Relaxed structures from a DFT study of these cases:
- interstitial Cl in ScAl (Pm-3m)
- Cl on Sc's site in ScAl (Pm-3m)
- off-center Cl on Al's site in ScAl (Pm-3m)

They can include metastable forms and reference structures, such as a clean host or a free molecule. Learned potentials proposed many of the starting structures, and made any amorphous part.

A periodic cell (Al108ClSc108), relaxed in r2SCAN:
217
Lattice="10.1136 10.1136 10.1136 -10.1136 10.1136 -10.1136 -10.1136 10.1136 10.1136" pbc="T T T"
Cl -10.114 10.114 -8.428
Al -6.783 10.114 -6.675
Al -10.114 13.445 -6.675
Al -10.114 10.114 -6.134
Sc -5.069 5.069 -5.07
Sc -8.353 8.353 -4.96
Sc -5.053 8.426 -5.034
Sc -5.053 11.801 -5.034
Sc -11.874 11.874 -4.96
Sc -8.353 11.874 -4.96
Sc -11.801 15.174 -5.034
Sc -8.426 15.174 -5.034
Al -3.38 6.733 -3.371
Al -10.114 10.114 -3.362
Al -3.371 10.114 -3.357
Al -3.38 13.494 -3.371
Al -13.494 16.847 -3.371
Al -6.733 16.847 -3.371
Al -10.114 16.856 -3.357
Al -6.707 6.707 -3.308
Al -6.715 10.114 -3.323
Al -13.521 13.521 -3.308
Al -10.114 13.512 -3.323
Al -6.707 13.521 -3.308
Sc -5.044 5.044 -1.672
Sc -8.427 8.427 -1.654
Sc -5.034 8.422 -1.66
Sc -11.8 11.8 -1.654
Sc -8.427 11.8 -1.654
Sc -5.034 11.805 -1.66
Sc -15.183 15.183 -1.672
Sc -11.805 15.193 -1.66
Sc -8.422 15.193 -1.66
Sc -5.044 15.183 -1.672
Al -3.388 3.388 -0.005
Al -6.733 6.733 0
Al -3.349 6.721 0.013
Al -10.114 10.114 0.037
Al -6.727 10.114 0.011
Al -3.347 10.114 0.015
Al -13.494 13.494 0
Al -10.114 13.5 0.011
Al -6.733 13.494 0
Al -3.349 13.506 0.013
Al -16.839 16.839 -0.005
Al -3.388 16.839 -0.005
Al -13.506 16.878 0.013
Al -10.114 16.88 0.015
Al -6.721 16.878 0.013
Sc -1.736 1.736 1.686
Sc -1.66 5.025 1.686
Sc 1.66 5.025 1.686
Sc -5.058 5.058 1.686
Sc -8.415 8.415 1.686
Sc -5.041 8.419 1.686
Sc -1.67 8.416 1.686
Sc 1.67 8.416 1.686
Sc -11.813 11.813 1.686
Sc -8.415 11.813 1.686
Sc -5.041 11.808 1.686
Sc -1.67 11.811 1.686
Sc 1.67 11.811 1.686
Sc -15.169 15.169 1.686
Sc -11.808 15.186 1.686
Sc -8.419 15.186 1.686
Sc -5.058 15.169 1.686
Sc -1.66 15.203 1.686
Sc 1.66 15.203 1.686
Sc -18.491 18.491 1.686
Sc -1.736 18.491 1.686
Sc -15.203 18.567 1.686
Sc -11.811 18.557 1.686
Sc -8.416 18.557 1.686
Sc -5.025 18.567 1.686
Sc -15.203 21.887 1.686
Sc -11.811 21.897 1.686
Sc -8.416 21.897 1.686
Sc -5.025 21.887 1.686
Al -10.114 10.114 3.335
Al -3.388 3.388 3.377
Al -6.733 6.733 3.371
Al -3.349 6.721 3.358
Al 0 6.725 3.378
Al 3.349 6.721 3.358
Al -6.727 10.114 3.36
Al -3.347 10.114 3.356
Al 0 10.114 3.376
Al 3.347 10.114 3.356
Al -13.494 13.494 3.371
Al -10.114 13.5 3.36
Al -6.733 13.494 3.371
Al -3.349 13.506 3.358
Al 0 13.502 3.378
Al 3.349 13.506 3.358
Al -16.839 16.839 3.377
Al -3.388 16.839 3.377
Al -13.506 16.878 3.358
Al -10.114 16.88 3.356
Al -6.721 16.878 3.358
Al 0 16.896 3.438
Al -13.502 20.227 3.378
Al -10.114 20.227 3.376
Al -6.725 20.227 3.378
Al -3.331 20.227 3.438
Al -13.506 23.576 3.358
Al -10.114 23.574 3.356
Al -6.721 23.576 3.358
Sc -5.044 5.044 5.043
Sc 5.044 5.044 5.043
Sc -8.427 8.427 5.026
Sc -5.034 8.422 5.031
Sc -11.8 11.8 5.026
Sc -8.427 11.8 5.026
Sc -5.034 11.805 5.031
Sc -11.805 15.193 5.031
Sc -8.422 15.193 5.031
Sc -5.044 15.183 5.043
Sc -1.683 8.42 5.058
Sc 1.683 8.42 5.058
Sc -1.683 11.807 5.058
Sc 1.683 11.807 5.058
Sc -1.688 15.167 5.08
Sc 1.688 15.167 5.08
Sc -11.807 18.544 5.058
Sc -8.42 18.544 5.058
Sc -5.06 18.539 5.08
Sc -11.807 21.91 5.058
Sc -8.42 21.91 5.058
Sc -5.06 21.915 5.08
Sc -1.76 18.467 5.154
Al -6.707 6.707 6.68
Al -10.114 10.114 6.734
Al -6.715 10.114 6.695
Al -3.371 10.114 6.728
Al 0 10.114 6.742
Al 3.371 10.114 6.728
Al -13.521 13.521 6.68
Al -10.114 13.512 6.695
Al -6.707 13.521 6.68
Al -3.38 13.494 6.742
Al 3.38 13.494 6.742
Al -6.733 16.847 6.742
Al -10.114 16.856 6.728
Al -10.114 20.227 6.742
Al -10.114 23.599 6.728
Al -6.733 23.607 6.742
Al 0 13.485 6.757
Al -3.407 16.82 6.805
Al 0 16.829 6.79
Al -6.742 20.227 6.757
Al -3.399 20.227 6.79
Sc -8.353 8.353 8.331
Sc -11.874 11.874 8.331
Sc -8.353 11.874 8.331
Sc -5.053 8.426 8.405
Sc -1.693 8.431 8.427
Sc 1.693 8.431 8.427
Sc 5.053 8.426 8.405
Sc -5.053 11.801 8.405
Sc -1.693 11.797 8.427
Sc 1.693 11.797 8.427
Sc 5.053 11.801 8.405
Sc -11.801 15.174 8.405
Sc -8.426 15.174 8.405
Sc -5.069 15.158 8.442
Sc -11.797 18.534 8.427
Sc -8.431 18.534 8.427
Sc -11.797 21.92 8.427
Sc -8.431 21.92 8.427
Sc -11.801 25.28 8.405
Sc -8.426 25.28 8.405
Sc -1.691 15.148 8.453
Sc 1.691 15.148 8.453
Sc -5.08 18.536 8.453
Sc -1.686 18.541 8.459
Sc -5.08 21.918 8.453
Al -10.114 10.114 9.506
Al -6.783 10.114 10.046
Al 6.783 10.114 10.046
Al -10.114 13.445 10.046
Al -10.114 27.01 10.046
Al -3.388 10.114 10.106
Al 0 10.114 10.108
Al 3.388 10.114 10.106
Al -6.725 13.502 10.108
Al -3.392 13.463 10.127
Al 0 13.46 10.128
Al 3.392 13.463 10.127
Al -10.114 16.839 10.106
Al -6.764 16.835 10.127
Al -3.381 16.847 10.114
Al 0 16.841 10.125
Al -10.114 20.227 10.108
Al -6.767 20.227 10.128
Al -3.387 20.227 10.125
Al -10.114 23.615 10.106
Al -6.764 23.619 10.127
Sc -8.378 11.849 11.799
Sc -5.056 15.171 11.799
Sc -1.694 15.155 11.799
Sc 1.694 15.155 11.799
Sc -5.073 18.533 11.799
Sc -1.699 18.528 11.799
Sc -5.073 21.921 11.799
Al -6.725 13.502 13.49
Al -3.381 16.847 13.485
Al 0 16.841 13.474
Al -3.387 20.227 13.474
Sc -1.691 15.148 15.145
Sc 1.691 15.148 15.145
Sc -5.08 18.536 15.145
Sc -1.686 18.541 15.139
Sc -5.08 21.918 15.145
Al -3.407 16.82 16.793
Al 0 16.829 16.808
Al -3.399 20.227 16.808
Sc -1.76 18.467 18.444

A periodic cell (Al108ClSc107), relaxed in r2SCAN:
216
Lattice="10.1136 10.1136 10.1136 -10.1136 10.1136 -10.1136 -10.1136 10.1136 10.1136" pbc="T T T"
Sc -8.389 8.412 -8.389
Al -6.658 6.774 -6.658
Al -6.596 9.858 -6.596
Sc -8.319 11.908 -5.539
Sc -5.009 5.04 -5.009
Sc -5.019 11.733 -5.019
Sc -4.931 8.35 -4.931
Al -6.827 10.106 -3.497
Al -9.993 10.234 -3.48
Al -10.121 13.4 -3.497
Al -6.681 13.546 -3.506
Al -3.315 3.344 -3.315
Al -3.292 6.749 -3.292
Al -3.277 10.115 -3.277
Al -3.319 13.424 -3.319
Sc -8.363 11.864 -1.779
Sc -1.674 5.092 -1.674
Sc -5.1 8.452 -1.707
Sc -5.097 11.783 -1.715
Sc -11.775 15.127 -1.707
Sc -8.444 15.13 -1.715
Sc -1.665 15.141 -1.665
Sc -5.033 15.194 -1.676
Sc -1.633 1.637 -1.633
Sc -1.607 8.4 -1.607
Sc -1.612 11.785 -1.612
Al -0.037 3.343 -0.037
Al -3.42 6.761 -0.019
Al -6.794 10.132 -0.009
Al -3.381 10.103 -0.027
Al -10.023 10.204 -0.02
Al -10.095 13.433 -0.009
Al -3.396 13.447 -0.024
Al -6.72 13.507 0.007
Al -13.466 16.807 -0.019
Al -10.124 16.846 -0.027
Al -6.78 16.831 -0.024
Al 0.029 16.815 0.029
Al -3.326 16.901 -0.031
Al 0.133 0.133 0.133
Al 0.12 6.633 0.12
Al 0.091 10.094 0.091
Al 0.057 13.505 0.057
Sc -1.719 5.025 1.62
Sc -15.202 18.508 1.62
Sc -1.633 18.594 1.637
Sc -1.701 1.725 1.725
Sc -5.082 8.444 1.672
Sc -1.679 8.402 1.669
Sc -8.391 11.837 1.707
Sc -5.063 11.782 1.682
Sc -1.692 11.787 1.677
Sc 1.723 11.821 1.723
Sc -11.783 15.145 1.672
Sc -8.445 15.165 1.682
Sc -5.027 15.2 1.671
Sc -1.72 15.151 1.666
Sc 1.737 15.198 1.737
Sc -11.825 18.548 1.669
Sc -8.44 18.535 1.677
Sc -5.076 18.507 1.666
Sc 1.794 4.574 1.794
Sc 1.751 8.335 1.751
Cl 1.973 1.973 1.973
Al -0.007 6.617 3.286
Al -3.39 6.729 3.327
Al 0.019 10.104 3.319
Al -0.014 13.498 3.345
Al -13.499 16.837 3.327
Al -0.069 16.843 3.345
Al -3.315 16.912 3.344
Al -13.61 20.22 3.286
Al -10.123 20.246 3.319
Al -6.729 20.213 3.345
Al -3.385 20.158 3.345
Al -0.037 20.191 3.343
Al 3.433 6.607 3.433
Al -6.768 10.1 3.384
Al -3.373 10.096 3.365
Al 3.393 10.121 3.393
Al -10.056 10.171 3.391
Al -10.127 13.459 3.384
Al -6.696 13.531 3.369
Al -3.388 13.463 3.369
Al 3.418 13.482 3.418
Al -6.764 16.839 3.369
Al -10.131 16.854 3.365
Al -3.34 3.455 3.455
Al -0.255 3.518 3.518
Al 3.74 3.74 3.74
Sc -5.057 8.406 5.042
Sc -1.661 8.406 5.014
Sc 1.67 8.398 5.017
Sc -1.669 11.785 5.031
Sc -11.822 15.17 5.042
Sc -5.009 15.218 5.04
Sc 1.67 15.166 5.037
Sc 1.62 18.508 5.025
Sc -11.821 18.566 5.014
Sc -8.442 18.558 5.031
Sc -1.719 21.847 5.025
Sc -11.829 21.897 5.017
Sc -5.061 21.897 5.037
Sc -5.073 5.104 5.104
Sc 1.62 5.094 5.094
Sc 5.08 8.437 5.08
Sc -5.076 11.783 5.052
Sc 1.668 11.796 5.051
Sc 5.087 11.785 5.087
Sc -8.377 11.85 5.084
Sc -8.444 15.151 5.052
Sc -1.708 15.155 5.056
Sc -5.072 18.519 5.056
Sc -1.674 18.554 5.092
Sc -8.432 21.895 5.051
Sc -1.763 5.182 5.182
Sc 5.301 5.301 5.301
Al -6.769 10.044 6.729
Al -10.085 10.142 6.702
Al -3.352 10.094 6.693
Al -0.01 10.087 6.732
Al 3.334 10.089 6.718
Al -3.385 13.44 6.723
Al -10.183 13.458 6.729
Al -0.017 13.478 6.741
Al 3.35 13.483 6.725
Al -6.787 16.842 6.723
Al 3.327 16.837 6.729
Al -10.133 16.875 6.693
Al -3.292 16.935 6.749
Al -10.14 20.217 6.732
Al -6.749 20.21 6.741
Al -10.138 23.561 6.718
Al -6.744 23.577 6.725
Al -3.39 23.554 6.729
Al -6.77 6.798 6.798
Al -3.365 6.821 6.821
Al 0.002 6.836 6.836
Al 3.31 6.795 6.795
Al 6.787 10.083 6.787
Al -6.658 13.569 6.774
Al -0.019 16.807 6.761
Al -3.42 20.208 6.761
Al 6.903 6.903 6.903
Sc -5.022 8.44 8.44
Sc 5.027 8.449 8.449
Sc -5.089 11.733 8.394
Sc -8.389 11.838 8.412
Sc -1.711 11.782 8.435
Sc 1.674 11.791 8.422
Sc 5.038 11.78 8.394
Sc -8.494 15.139 8.394
Sc 1.672 15.145 8.444
Sc 5.042 15.17 8.406
Sc -4.931 15.296 8.35
Sc -8.445 18.516 8.435
Sc 1.669 18.548 8.402
Sc -1.607 18.62 8.4
Sc -8.437 21.901 8.422
Sc -5.082 21.899 8.444
Sc -1.679 21.896 8.402
Sc -8.447 25.265 8.394
Sc -5.057 25.269 8.406
Sc -8.477 8.481 8.481
Sc -1.713 8.507 8.507
Sc 1.672 8.502 8.502
Sc 8.522 8.522 8.522
Sc -1.707 15.127 8.452
Sc -5.1 18.52 8.452
Al -6.596 13.631 9.858
Al 6.729 13.458 10.044
Al -6.769 26.956 10.044
Al -6.771 10.077 10.077
Al 6.702 10.142 10.142
Al -3.497 13.4 10.106
Al -0.009 13.433 10.132
Al 3.384 13.459 10.1
Al -6.827 16.731 10.106
Al -0.027 16.846 10.103
Al 3.365 16.854 10.096
Al -3.277 16.95 10.115
Al -6.794 20.218 10.132
Al -3.381 20.2 10.103
Al -6.768 23.611 10.1
Al -3.373 23.592 10.096
Al -3.48 10.234 10.234
Al -0.02 10.204 10.204
Al 3.391 10.171 10.171
Sc -5.019 15.208 11.733
Sc 1.707 11.837 11.837
Sc -1.715 15.13 11.783
Sc 1.682 15.165 11.782
Sc 5.052 15.151 11.783
Sc -5.097 18.512 11.783
Sc 1.677 18.535 11.787
Sc -1.612 18.615 11.785
Sc -5.063 21.909 11.782
Sc -1.692 21.904 11.787
Sc -5.076 25.28 11.783
Sc -5.539 11.908 11.908
Sc -1.779 11.864 11.864
Sc 5.084 11.85 11.85
Al -0.024 16.831 13.447
Al -3.319 16.908 13.424
Al -3.396 20.203 13.447
Al -3.506 13.546 13.546
Al 0.007 13.507 13.507
Al 3.369 13.531 13.531
Al 3.369 16.839 13.463
Al -3.388 23.596 13.463
Sc -1.665 18.562 15.141
Sc -1.676 15.194 15.194
Sc 1.671 15.2 15.2
Sc 1.666 18.507 15.151
Sc -1.72 21.893 15.151
Al -0.031 16.901 16.901

A periodic cell (Al107ClSc108), relaxed in r2SCAN:
216
Lattice="10.1136 10.1136 10.1136 -10.1136 10.1136 -10.1136 -10.1136 10.1136 10.1136" pbc="T T T"
Sc -8.453 8.478 -8.453
Sc -8.386 11.768 -8.386
Al -6.763 6.769 -6.763
Al -6.713 10.097 -6.713
Al -10.114 13.468 -6.731
Al -6.706 13.485 -6.706
Sc -5.075 5.076 -5.075
Sc -8.419 8.419 -5.036
Sc -5.045 8.417 -5.045
Sc -8.403 11.803 -5.043
Sc -5.028 11.801 -5.028
Sc -11.799 15.169 -5.046
Sc -8.429 15.169 -5.046
Al -3.378 6.742 -3.378
Al -10.114 10.126 -3.372
Al -6.725 10.108 -3.365
Al -3.357 10.099 -3.357
Al -10.114 13.473 -3.371
Al -6.728 13.495 -3.366
Al -3.357 13.502 -3.357
Al -13.47 16.855 -3.368
Al -10.114 16.857 -3.365
Al -6.757 16.855 -3.368
Sc -1.727 5.047 -1.727
Sc -8.429 8.437 -1.681
Sc -5.05 8.422 -1.677
Sc -1.673 8.412 -1.673
Sc -8.417 11.799 -1.687
Sc -5.045 11.802 -1.681
Sc -1.684 11.802 -1.684
Sc -15.172 15.18 -1.679
Sc -11.793 15.164 -1.682
Sc -8.434 15.164 -1.682
Sc -5.055 15.18 -1.679
Sc -1.679 15.19 -1.679
Cl 0 1.218 0
Al 0 3.647 0
Al -3.369 6.724 0
Al 0 6.668 0
Al -10.114 10.129 0
Al -6.733 10.116 0
Al -3.359 10.109 0
Al 0 10.124 0
Al -10.114 13.468 0
Al -6.737 13.487 0
Al -3.361 13.497 0
Al 0 13.487 0
Al -16.862 16.886 0
Al -13.471 16.853 0
Al -10.114 16.86 0
Al -6.756 16.853 0
Al -3.365 16.886 0
Al 0 16.909 0
Al -16.825 20.224 0
Al -3.403 20.224 0
Sc -1.727 5.047 1.727
Sc 1.727 5.047 1.727
Sc -8.429 8.437 1.681
Sc -5.05 8.422 1.677
Sc -1.673 8.412 1.673
Sc 1.673 8.412 1.673
Sc -8.417 11.799 1.687
Sc -5.045 11.802 1.681
Sc -1.684 11.802 1.684
Sc 1.684 11.802 1.684
Sc -15.172 15.18 1.679
Sc -11.793 15.164 1.682
Sc -8.434 15.164 1.682
Sc -5.055 15.18 1.679
Sc -1.679 15.19 1.679
Sc 1.679 15.19 1.679
Sc -15.149 18.533 1.694
Sc -5.078 18.533 1.694
Sc -11.794 18.55 1.685
Sc -8.433 18.55 1.685
Sc -1.66 18.592 1.66
Sc -15.156 21.916 1.711
Sc -11.8 21.913 1.697
Sc -8.427 21.913 1.697
Sc -5.071 21.916 1.711
Sc -1.728 21.882 1.728
Al -3.378 6.742 3.378
Al 0 6.724 3.369
Al 3.378 6.742 3.378
Al -10.114 10.126 3.372
Al -6.725 10.108 3.365
Al -3.357 10.099 3.357
Al 0 10.109 3.359
Al 3.357 10.099 3.357
Al -10.114 13.473 3.371
Al -6.728 13.495 3.366
Al -3.357 13.502 3.357
Al 0 13.497 3.361
Al 3.357 13.502 3.357
Al -13.47 16.855 3.368
Al -10.114 16.857 3.365
Al -6.757 16.855 3.368
Al -3.35 16.883 3.35
Al 0 16.886 3.365
Al -13.479 20.221 3.388
Al -10.114 20.229 3.381
Al -6.749 20.221 3.388
Al -3.401 20.21 3.401
Al 0 20.224 3.403
Al -13.479 23.609 3.385
Al -10.114 23.6 3.377
Al -6.748 23.609 3.385
Al -3.408 23.598 3.408
Sc -8.419 8.419 5.036
Sc -5.045 8.417 5.045
Sc -1.677 8.422 5.05
Sc 1.677 8.422 5.05
Sc 5.045 8.417 5.045
Sc -8.403 11.803 5.043
Sc -5.028 11.801 5.028
Sc -1.681 11.802 5.045
Sc 1.681 11.802 5.045
Sc 5.028 11.801 5.028
Sc -11.799 15.169 5.046
Sc -8.429 15.169 5.046
Sc -5.039 15.19 5.039
Sc -5.075 5.076 5.075
Sc 5.075 5.076 5.075
Sc -1.679 15.18 5.055
Sc 1.679 15.18 5.055
Sc -11.79 18.536 5.064
Sc -8.437 18.536 5.064
Sc -5.068 18.53 5.068
Sc -1.694 18.533 5.078
Sc -11.794 21.915 5.069
Sc -8.433 21.915 5.069
Sc -5.085 21.915 5.085
Sc -1.711 21.916 5.071
Al -6.713 10.097 6.713
Al -3.365 10.108 6.725
Al 0 10.116 6.733
Al 3.365 10.108 6.725
Al 6.713 10.097 6.713
Al -10.114 13.468 6.731
Al -6.706 13.485 6.706
Al -3.366 13.495 6.728
Al 0 13.487 6.737
Al 3.366 13.495 6.728
Al 6.706 13.485 6.706
Al -10.114 16.838 6.744
Al -6.736 16.855 6.736
Al -3.388 20.221 6.749
Al -3.385 23.609 6.748
Al -6.763 6.769 6.763
Al 6.763 6.769 6.763
Al -3.368 16.855 6.757
Al 0 16.853 6.756
Al 3.368 16.855 6.757
Al -10.114 20.222 6.754
Al -6.757 20.212 6.757
Al -10.114 23.611 6.752
Al -6.757 23.616 6.757
Sc -5.036 8.419 8.419
Sc -1.681 8.437 8.429
Sc 1.681 8.437 8.429
Sc 5.036 8.419 8.419
Sc -8.386 11.768 8.386
Sc -5.043 11.803 8.403
Sc -1.687 11.799 8.417
Sc 1.687 11.799 8.417
Sc 5.043 11.803 8.403
Sc 8.386 11.768 8.386
Sc -8.386 15.16 8.386
Sc -5.046 15.169 8.429
Sc -1.682 15.164 8.434
Sc 1.682 15.164 8.434
Sc 5.046 15.169 8.429
Sc -8.44 18.526 8.44
Sc -5.064 18.536 8.437
Sc -1.685 18.55 8.433
Sc -8.429 21.916 8.429
Sc -5.069 21.915 8.433
Sc -1.697 21.913 8.427
Sc -8.435 25.304 8.435
Sc -8.453 8.478 8.453
Sc 8.453 8.478 8.453
Al -3.372 10.126 10.114
Al 0 10.129 10.114
Al 3.372 10.126 10.114
Al -6.731 13.468 10.114
Al -3.371 13.473 10.114
Al 0 13.468 10.114
Al 3.371 13.473 10.114
Al 6.731 13.468 10.114
Al -6.744 16.838 10.114
Al -3.365 16.857 10.114
Al 0 16.86 10.114
Al 3.365 16.857 10.114
Al -6.754 20.222 10.114
Al -3.381 20.229 10.114
Al -6.752 23.611 10.114
Al -3.377 23.6 10.114
Sc -5.046 15.169 11.799
Sc -1.682 15.164 11.793
Sc 1.682 15.164 11.793
Sc 5.046 15.169 11.799
Sc -5.064 18.536 11.79
Sc -1.685 18.55 11.794
Sc -5.069 21.915 11.794
Sc -1.697 21.913 11.8
Al -3.368 16.855 13.47
Al 0 16.853 13.471
Al 3.368 16.855 13.47
Al -3.388 20.221 13.479
Al -3.385 23.609 13.479
Sc -1.694 18.533 15.149
Sc -1.679 15.18 15.172
Sc 1.679 15.18 15.172
Sc -1.711 21.916 15.156
Al 0 20.224 16.825
Al 0 16.886 16.862
